Relaxed point defects in Y3Al7Cu2 (R-3m)

Each is one defect in a periodic cell, named by the atoms that it adds and removes. Nearby atoms may have rearranged, and its site needn't be the most stable one. Unless it was free, the lattice is the bulk crystal's, which may come from another functional.

One interstitial H atom (Al7Cu2HY3), relaxed in r2SCAN with the lattice free:
13
Lattice="2.7657 4.7494 -0.0051 2.7657 -4.7494 0.0052 5.5315 3.1755 -8.4239" pbc="T T T"
Y 8.298 -1.56 -8.405
Cu 8.298 1.659 -8.388
Al 6.892 0.811 -6.464
Al 6.938 5.561 -6.469
Al 8.298 3.216 -6.423
Y 5.532 3.19 -4.821
Al 5.532 -3.15 -4.208
Y 5.532 -0.006 -3.594
Al 4.105 -2.375 -1.96
Al 2.766 -0.004 -1.996
Al 4.193 2.374 -1.966
H 5.532 -1.092 -1.808
Cu 2.766 1.512 -0.034
